Relaxed structures: Pm-3n V3Si(100) on Fm-3m SrO(100)

5 cells of V3Si(100) on 8 of SrO(100), with [02-1] along [001]; the film is strained by −1.5% and −1.5% in the plane and +1.3% along its normal. The learned potential PET-MAD placed the film on the substrate, for up to three pairs of terminations. DFT then relaxed up to 6 Å on each side of the interface, with the rest of the substrate held and the rest of the film rigid, and the same atoms of each slab alone.

The interface (56 O, 25 Si, 56 Sr and 75 V atoms), relaxed in r2SCAN+rVV10:
212
Lattice="7.2816 7.2816 0 -7.2816 7.2816 0 0 0 43.2" pbc="T T F"
Sr 0 0 7.481
Sr -3.641 3.641 7.481
Sr 0 3.641 7.481
Sr 3.64 3.641 7.481
Sr -3.641 7.282 7.481
Sr 0 7.282 7.481
Sr 3.64 7.282 7.481
Sr 0 10.922 7.481
O -1.822 5.457 7.551
O 1.819 5.457 7.551
O -5.462 9.098 7.551
O -1.821 9.098 7.551
O 1.819 9.098 7.551
O 5.46 9.098 7.551
O -1.821 12.738 7.551
O 1.819 12.738 7.551
O -0.001 0.001 10.032
Sr -1.82 1.822 10.031
Sr 1.821 1.822 10.031
O -3.642 3.642 10.032
O -0.001 3.642 10.032
O 3.639 3.642 10.032
Sr -5.461 5.463 10.031
Sr -1.82 5.463 10.031
Sr 1.821 5.463 10.031
Sr 5.462 5.463 10.031
O -3.642 7.283 10.032
O -0.001 7.283 10.032
O 3.639 7.283 10.032
Sr -1.82 9.104 10.031
Sr 1.821 9.104 10.031
O -0.001 10.924 10.032
Sr 0 0 12.612
O -1.82 1.82 12.612
O 1.82 1.82 12.612
Sr -3.641 3.641 12.612
Sr 0 3.641 12.612
Sr 3.641 3.641 12.612
O -5.461 5.461 12.612
O -1.82 5.461 12.612
O 1.82 5.461 12.612
O 5.461 5.461 12.612
Sr -3.641 7.282 12.612
Sr 0 7.282 12.612
Sr 3.641 7.282 12.612
O -1.82 9.102 12.612
O 1.82 9.102 12.612
Sr 0 10.922 12.612
O 0 0 15.186
Sr -1.82 1.82 15.186
Sr 1.82 1.82 15.186
O -3.641 3.641 15.186
O 0 3.641 15.186
O 3.641 3.641 15.186
Sr -5.461 5.461 15.186
Sr -1.82 5.461 15.186
Sr 1.82 5.461 15.186
Sr 5.461 5.461 15.186
O -3.641 7.282 15.186
O 0 7.282 15.186
O 3.641 7.282 15.186
Sr -1.82 9.102 15.186
Sr 1.82 9.102 15.186
O 0 10.922 15.186
Sr 0 0 17.761
O -1.82 1.82 17.761
O 1.82 1.82 17.761
Sr -3.641 3.641 17.761
Sr 0 3.641 17.761
Sr 3.641 3.641 17.761
O -5.461 5.461 17.761
O -1.82 5.461 17.761
O 1.82 5.461 17.761
O 5.461 5.461 17.761
Sr -3.641 7.282 17.761
Sr 0 7.282 17.761
Sr 3.641 7.282 17.761
O -1.82 9.102 17.761
O 1.82 9.102 17.761
Sr 0 10.922 17.761
O -3.641 7.281 20.226
Sr 1.778 1.817 20.262
Sr -1.779 5.462 20.263
O 7.201 7.235 20.339
O 0.079 7.326 20.339
Sr -1.805 9.12 20.258
O -0.001 10.922 20.33
Sr 1.804 12.723 20.259
O -0.001 3.64 20.36
O 3.592 3.709 20.367
Sr 5.433 5.447 20.39
Sr 1.801 5.493 20.406
Sr 1.847 9.115 20.391
Sr 5.479 9.068 20.405
O 3.688 10.852 20.367
O 3.64 7.281 20.549
O -5.407 5.432 22.604
O -1.763 5.52 22.618
Sr -3.64 7.28 22.632
O -5.521 9.039 22.617
O -1.877 9.129 22.603
Sr -0.002 3.638 22.936
Sr -0.002 10.922 22.896
Sr -3.52 3.938 23.046
Sr -3.765 10.621 23.045
Sr -6.982 7.17 23.175
Sr 3.638 7.279 23.226
Sr -0.302 7.391 23.175
O -1.66 1.721 23.284
O 1.655 5.557 23.283
O 1.945 9.338 23.312
O -1.951 12.503 23.312
V 1.369 5.555 25.149
V 2.025 9.753 25.149
V -2.034 12.085 25.149
V -1.379 1.721 25.15
V -3.652 7.278 25.562
Si -0.008 3.638 26.38
Si -4.435 4.985 26.383
Si -2.864 9.57 26.383
V -1.806 5.539 26.468
V 3.342 6.122 26.539
Si 5.847 6.692 26.504
Si 1.418 7.864 26.503
V 3.923 8.434 26.538
V -5.493 9.018 26.469
V -0.293 9.858 26.462
V 0.276 11.979 26.464
V -2.556 3.294 26.56
V 2.54 3.981 26.56
V -6.157 6.931 26.592
V -1.142 7.625 26.593
V -0.718 1.501 27.582
V 0.701 5.774 27.581
V -3.649 7.278 27.596
V 2.115 10.129 27.573
V -2.133 11.708 27.573
V 1.062 3.274 28.786
V -1.08 4 28.785
V -3.312 4.732 28.796
Si 2.916 5.091 28.845
V 4.74 6.932 28.829
V 2.524 7.625 28.83
V 0.374 8.365 28.816
V -1.845 9.108 28.798
Si 4.348 9.465 28.844
V -3.987 9.824 28.795
Si -0.009 10.919 28.82
V 1.827 12.73 28.797
V -0.392 13.472 28.817
Si -1.451 6.535 28.857
Si -5.848 8.022 28.857
V -0.751 1.461 29.988
V 0.732 5.813 29.988
V -3.65 7.278 29.998
V 2.153 10.191 29.996
V -2.171 11.646 29.997
V -2.561 3.261 31.177
Si -0.008 3.636 31.175
V 2.543 4.013 31.175
Si -4.377 5.093 31.175
V -1.826 5.469 31.175
V 3.264 6.174 31.177
Si 5.817 6.549 31.175
V -6.195 6.925 31.175
V -1.105 7.63 31.177
Si 1.448 8.005 31.175
V 4 8.382 31.175
V -5.474 9.086 31.177
Si -2.921 9.461 31.175
V -0.369 9.838 31.175
V 0.351 11.999 31.177
V -0.736 1.452 32.365
V 0.72 5.821 32.365
V -3.649 7.277 32.365
V 2.176 10.19 32.365
V -2.193 11.646 32.365
V 1.085 3.271 33.506
V -1.102 4.001 33.502
V -3.284 4.727 33.506
Si 2.903 5.093 33.477
Si -1.466 6.549 33.477
V 4.723 6.913 33.502
V 2.542 7.64 33.506
Si -5.835 8.006 33.477
V 0.354 8.37 33.502
V -1.827 9.096 33.506
Si 4.359 9.462 33.477
V -4.014 9.826 33.502
Si -0.01 10.918 33.477
V 1.811 12.739 33.502
V -0.371 13.465 33.506
V -0.737 1.452 34.784
V 0.72 5.821 34.784
V -3.649 7.278 34.784
V 2.176 10.19 34.784
V -2.193 11.647 34.784
V -2.598 3.152 35.779
Si -0.01 3.638 35.792
V 2.58 4.119 35.774
Si -4.379 5.094 35.792
V -1.789 5.575 35.774
V 3.228 6.065 35.779
Si 5.815 6.55 35.792
V -6.158 7.031 35.774
V -1.141 7.521 35.779
Si 1.446 8.007 35.792
V 4.036 8.487 35.774
V -5.51 8.978 35.779
Si -2.923 9.463 35.792
V -0.333 9.944 35.774
V 0.315 11.89 35.779

The strained slab of Pm-3n V3Si(100) alone (25 Si and 75 V atoms), relaxed in r2SCAN+rVV10:
100
Lattice="7.2816 7.2816 0 -7.2816 7.2816 0 0 0 24" pbc="T T F"
V -0.743 1.451 6.769
V 0.713 5.82 6.769
V -3.656 7.276 6.769
V 2.169 10.188 6.769
V -2.2 11.645 6.769
V -2.573 3.228 7.941
Si -0.014 3.635 7.881
V 2.544 4.042 7.942
Si -4.383 5.091 7.881
V -1.825 5.498 7.942
V 3.252 6.14 7.941
Si 5.811 6.548 7.881
V -6.194 6.955 7.942
V -1.117 7.596 7.941
Si 1.442 8.004 7.881
V 4 8.411 7.942
V -5.486 9.053 7.941
Si -2.927 9.46 7.881
V -0.369 9.867 7.942
V 0.34 11.965 7.941
V -0.742 1.45 8.959
V 0.714 5.819 8.959
V -3.655 7.276 8.959
V 2.17 10.188 8.959
V -2.199 11.645 8.959
V 1.065 3.271 10.228
V -1.094 3.999 10.227
V -3.304 4.728 10.228
V 4.731 6.912 10.227
V 2.522 7.64 10.228
V 0.362 8.368 10.227
V -1.847 9.097 10.228
V -4.007 9.824 10.227
V 1.819 12.737 10.227
V -0.391 13.466 10.228
Si 2.898 5.092 10.26
Si -1.47 6.548 10.26
Si -5.84 8.004 10.26
Si 4.355 9.46 10.26
Si -0.014 10.917 10.26
V -0.743 1.45 11.421
V 0.713 5.819 11.421
V -3.655 7.276 11.421
V 2.17 10.188 11.421
V -2.199 11.645 11.421
V 1.802 1.802 12.591
V -2.567 3.259 12.591
Si -0.013 3.634 12.589
V 2.538 4.011 12.588
Si -4.382 5.09 12.589
V -1.831 5.467 12.588
V 3.259 6.171 12.591
Si 5.812 6.547 12.589
V -6.2 6.923 12.588
V -1.11 7.628 12.591
Si 1.443 8.003 12.589
V 3.995 8.379 12.588
Si -2.926 9.459 12.589
V -0.374 9.836 12.588
V 0.346 11.997 12.591
V -0.742 1.45 13.779
V 0.715 5.819 13.779
V -3.654 7.275 13.779
V 2.171 10.188 13.779
V -2.198 11.644 13.779
V 1.08 3.269 14.92
V -1.107 3.999 14.915
V -3.289 4.725 14.92
Si 2.898 5.091 14.891
Si -1.471 6.547 14.891
V 4.718 6.911 14.915
V 2.537 7.638 14.92
Si -5.84 8.004 14.891
V 0.349 8.368 14.915
V -1.832 9.094 14.92
Si 4.354 9.46 14.891
V -4.02 9.824 14.915
Si -0.015 10.916 14.891
V 1.806 12.737 14.915
V -0.376 13.463 14.92
V -0.742 1.45 16.198
V 0.715 5.819 16.198
V -3.654 7.276 16.198
V 2.171 10.188 16.198
V -2.198 11.645 16.198
V -2.603 3.15 17.192
Si -0.015 3.636 17.206
V 2.575 4.116 17.188
Si -4.384 5.092 17.206
V -1.795 5.573 17.188
V 3.223 6.063 17.192
Si 5.81 6.548 17.206
V -6.163 7.029 17.188
V -1.146 7.519 17.192
Si 1.441 8.005 17.206
V 4.031 8.485 17.188
V -5.515 8.976 17.192
Si -2.928 9.461 17.206
V -0.338 9.942 17.188
V 0.31 11.888 17.192

The interface (56 O, 25 Si, 56 Sr and 75 V atoms), relaxed in r2SCAN+rVV10:
212
Lattice="7.2816 7.2816 0 -7.2816 7.2816 0 0 0 43.2" pbc="T T F"
Sr 0 0 7.175
Sr -3.641 3.641 7.175
Sr 0 3.641 7.175
Sr 3.64 3.641 7.175
O -1.822 5.457 7.246
O 1.819 5.457 7.246
Sr -3.641 7.282 7.175
Sr 0 7.282 7.175
Sr 3.64 7.282 7.175
O -5.462 9.098 7.246
O -1.821 9.098 7.246
O 1.819 9.098 7.246
O 5.46 9.098 7.246
Sr 0 10.922 7.175
O -1.821 12.738 7.246
O 1.819 12.738 7.246
O -0.001 0.001 9.726
Sr -1.82 1.822 9.725
Sr 1.821 1.822 9.725
O -3.642 3.642 9.726
O -0.001 3.642 9.726
O 3.639 3.642 9.726
Sr -5.461 5.463 9.725
Sr -1.82 5.463 9.725
Sr 1.821 5.463 9.725
Sr 5.462 5.463 9.725
O -3.642 7.283 9.726
O -0.001 7.283 9.726
O 3.639 7.283 9.726
Sr -1.82 9.104 9.725
Sr 1.821 9.104 9.725
O -0.001 10.924 9.726
Sr 0 0 12.306
O -1.82 1.82 12.306
O 1.82 1.82 12.306
Sr -3.641 3.641 12.306
Sr 0 3.641 12.306
Sr 3.641 3.641 12.306
O -5.461 5.461 12.306
O -1.82 5.461 12.306
O 1.82 5.461 12.306
O 5.461 5.461 12.306
Sr -3.641 7.282 12.306
Sr 0 7.282 12.306
Sr 3.641 7.282 12.306
O -1.82 9.102 12.306
O 1.82 9.102 12.306
Sr 0 10.922 12.306
O 0 0 14.881
Sr -1.82 1.82 14.881
Sr 1.82 1.82 14.881
O -3.641 3.641 14.881
O 0 3.641 14.881
O 3.641 3.641 14.881
Sr -5.461 5.461 14.881
Sr -1.82 5.461 14.881
Sr 1.82 5.461 14.881
Sr 5.461 5.461 14.881
O -3.641 7.282 14.881
O 0 7.282 14.881
O 3.641 7.282 14.881
Sr -1.82 9.102 14.881
Sr 1.82 9.102 14.881
O 0 10.922 14.881
Sr 0 0 17.455
O -1.82 1.82 17.455
O 1.82 1.82 17.455
Sr -3.641 3.641 17.455
Sr 0 3.641 17.455
Sr 3.641 3.641 17.455
O -5.461 5.461 17.455
O -1.82 5.461 17.455
O 1.82 5.461 17.455
O 5.461 5.461 17.455
Sr -3.641 7.282 17.455
Sr 0 7.282 17.455
Sr 3.641 7.282 17.455
O -1.82 9.102 17.455
O 1.82 9.102 17.455
Sr 0 10.922 17.455
Sr 1.793 1.828 19.97
O 3.594 3.679 19.985
Sr 1.801 5.427 20.049
Sr -5.433 5.454 19.97
Sr 5.453 5.463 19.97
O -3.595 7.257 19.989
O 7.237 7.306 19.989
Sr -1.811 9.101 19.97
Sr 1.841 9.136 20.049
O 0.048 10.884 19.985
Sr -1.809 1.816 20.052
O -3.568 3.598 20.1
O -0.072 3.683 20.1
Sr -1.831 5.465 20.051
O 0.067 7.239 20.159
O 3.575 7.324 20.159
O 1.787 1.846 22.293
O -5.426 5.434 22.293
O 5.411 5.439 22.309
O -1.768 9.124 22.309
Sr -3.756 7.502 22.623
Sr -3.527 10.821 22.61
Sr -0.111 11.024 22.609
Sr 0.117 14.342 22.622
Sr 3.736 7.097 22.825
Sr -0.093 7.466 22.825
Sr 0.15 3.316 23.052
Sr -3.788 3.966 23.052
O 1.849 5.201 23.342
O 1.795 9.363 23.342
O -2.003 5.878 23.369
O 5.647 8.685 23.369
V 2.108 4.902 25.226
V 1.537 9.661 25.226
V -2.202 6.131 25.253
V 5.847 8.432 25.253
Si -4.743 9.512 25.56
Si 1.106 12.333 25.56
Si -1.818 3.641 25.742
Si 4.04 6.563 25.736
V -4.436 6.918 25.743
V -6.483 7.646 25.742
Si -0.395 8 25.736
V -0.059 5.49 25.753
V 3.704 9.073 25.753
V -0.695 10.514 25.792
V -2.942 11.33 25.792
V 0.385 2.955 26.559
V -4.021 4.327 26.559
V 1.823 7.282 26.605
V -2.568 8.785 26.551
V -1.068 13.06 26.551
Si -0.365 0.738 27.901
V -2.188 2.548 27.943
V 2.903 3.281 27.901
V -1.448 4.733 27.943
Si 1.1 5.104 27.922
V 3.638 5.464 27.932
V -5.833 6.159 27.898
Si -3.27 6.543 27.901
V -0.727 6.917 27.938
V 4.372 7.646 27.938
V -5.084 8.404 27.898
V 0.007 9.099 27.932
Si 2.546 9.459 27.922
V 0.742 11.282 27.901
Si -1.818 10.922 27.989
V 0.363 2.923 29.041
V -3.999 4.358 29.041
V 1.823 7.282 29.044
V -2.549 8.736 29.055
V -1.087 13.108 29.055
V 2.165 4.729 30.24
V -2.209 6.182 30.227
V -4.357 6.928 30.249
V -6.561 7.635 30.249
V 5.854 8.382 30.227
V 1.48 9.835 30.239
Si -1.818 3.641 30.267
V 0.008 5.47 30.258
Si 4.006 6.553 30.265
Si -0.361 8.01 30.265
V 3.638 9.093 30.258
Si -4.731 9.468 30.251
V -0.73 10.55 30.261
V -2.906 11.295 30.261
Si 1.095 12.377 30.251
V 0.367 2.912 31.43
V -4.002 4.369 31.43
V 1.824 7.281 31.43
V -2.546 8.738 31.43
V -1.089 13.106 31.43
Si -0.363 0.728 32.583
V -2.182 2.554 32.604
V 2.912 3.272 32.606
V -1.457 4.729 32.606
Si 1.093 5.097 32.583
V 3.644 5.466 32.604
V -5.826 6.185 32.606
Si -3.276 6.554 32.583
V -0.725 6.923 32.604
V 4.369 7.641 32.606
V -5.094 8.379 32.604
V 0 9.098 32.606
Si 2.549 9.466 32.583
Si -1.82 10.923 32.583
V 0.731 11.292 32.604
V 0.365 2.914 33.875
V -4.004 4.37 33.875
V 1.821 7.283 33.875
V -2.548 8.739 33.875
V -1.091 13.108 33.875
Si -1.821 3.643 34.947
V 2.124 4.754 34.916
V 0.066 5.439 34.922
V -2.245 6.21 34.916
Si 4.005 6.556 34.947
V -4.303 6.896 34.922
V -6.614 7.667 34.916
Si -0.364 8.012 34.947
V 5.892 8.352 34.922
V 3.58 9.123 34.916
Si -4.733 9.468 34.947
V 1.523 9.808 34.922
V -0.789 10.579 34.916
V -2.846 11.264 34.922
Si 1.092 12.381 34.947
V 0.361 2.92 36.063
V -4.008 4.376 36.063
V 1.817 7.289 36.063
V -2.551 8.745 36.063
V -1.095 13.114 36.063

The strained slab of Pm-3n V3Si(100) alone (25 Si and 75 V atoms), relaxed in r2SCAN+rVV10:
100
Lattice="7.2816 7.2816 0 -7.2816 7.2816 0 0 0 24" pbc="T T F"
Si -1.819 3.653 6.713
Si 4.006 6.541 6.72
Si -0.362 8.01 6.719
Si -4.729 9.479 6.72
Si 1.095 12.368 6.713
V 2.106 4.763 6.82
V 0.102 5.426 6.79
V -4.348 6.914 6.811
V 3.627 9.105 6.812
V -0.824 10.593 6.789
V -2.831 11.257 6.821
V -2.186 6.193 6.861
V -6.525 7.636 6.858
V 5.802 8.383 6.857
V 1.46 9.828 6.863
V 0.358 2.901 7.711
V -4.003 4.369 7.709
V 1.83 7.294 7.713
V -2.553 8.726 7.713
V -1.082 13.119 7.711
V -0.73 6.931 9.048
V 0.006 9.088 9.05
Si -0.362 0.728 9.096
V -2.181 2.565 9.051
V 2.922 3.265 9.052
V -1.447 4.725 9.056
Si 1.093 5.097 9.109
V 3.636 5.472 9.052
V -5.824 6.173 9.052
Si -3.283 6.551 9.099
V 4.375 7.629 9.051
V -5.099 8.39 9.051
Si 2.559 9.467 9.098
Si -1.816 10.923 9.109
V 0.723 11.294 9.055
V 0.367 2.909 10.229
V -4.003 4.369 10.233
V 1.823 7.285 10.235
V -2.547 8.734 10.235
V -1.091 13.111 10.229
Si -1.817 3.641 11.399
V 2.172 4.721 11.403
V 0.019 5.474 11.406
V -2.195 6.175 11.401
Si 4.008 6.553 11.4
V -4.353 6.931 11.403
V -6.568 7.632 11.403
Si -0.362 8.01 11.4
V 5.844 8.388 11.403
V 3.628 9.089 11.403
Si -4.732 9.466 11.4
V 1.471 9.844 11.401
V -0.743 10.546 11.407
V -2.897 11.298 11.403
Si 1.093 12.378 11.399
V 0.367 2.912 12.58
V -4.002 4.368 12.58
V 1.823 7.281 12.58
V -2.546 8.737 12.58
V -1.089 13.106 12.58
Si -0.364 0.728 13.734
Si 1.093 5.097 13.734
Si -3.276 6.553 13.734
Si 2.549 9.466 13.734
Si -1.82 10.922 13.734
V -2.182 2.554 13.754
V 2.912 3.272 13.756
V -1.457 4.729 13.756
V 3.643 5.466 13.754
V -5.826 6.185 13.756
V -0.726 6.923 13.754
V 4.368 7.641 13.756
V -5.095 8.379 13.754
V -0.001 9.098 13.756
V 0.731 11.291 13.754
V 0.365 2.914 15.025
V -4.004 4.37 15.025
V 1.821 7.282 15.025
V -2.548 8.739 15.025
V -1.091 13.108 15.025
Si -1.821 3.643 16.097
V 2.123 4.754 16.067
V 0.066 5.439 16.072
V -2.246 6.21 16.067
Si 4.004 6.555 16.097
V -4.303 6.895 16.072
V -6.615 7.667 16.067
Si -0.364 8.012 16.097
V 5.891 8.352 16.072
V 3.58 9.123 16.067
Si -4.734 9.468 16.097
V 1.522 9.808 16.072
V -0.789 10.579 16.067
V -2.847 11.264 16.072
Si 1.092 12.381 16.097
V 0.361 2.92 17.213
V -4.008 4.376 17.213
V 1.817 7.289 17.213
V -2.552 8.745 17.213
V -1.095 13.114 17.213
